Relaxed surfaces of V3Rh2B4 (Immm)

Miller indices refer to the conventional cell with roughly a = 3.0 Å, b = 19.4 Å, c = 3.0 Å. A slab's termination, or an adsorbate's site, needn't be the most stable one. Unless it was free, the lattice is the bulk crystal's, which may come from another functional.

A (010) slab (8 B, 4 Rh and 6 V atoms), relaxed in r2SCAN:
18
Lattice="2.9425 0 0 0 3.02 0 0 0 32.4268" pbc="T T F"
Rh 0 0 7.32
V 1.471 1.51 8.794
B 0 0 9.509
B 1.471 0 10.407
V 0 1.51 11.28
B 1.471 0 12.147
B 0 0 13.055
V 1.471 1.51 13.758
Rh 0 0 15.272
Rh 1.471 1.51 17.155
V 0 0 18.669
B 1.471 1.51 19.371
B 0 1.51 20.28
V 1.471 0 21.146
B 0 1.51 22.019
B 1.471 1.51 22.918
V 0 0 23.632
Rh 1.471 1.51 25.107
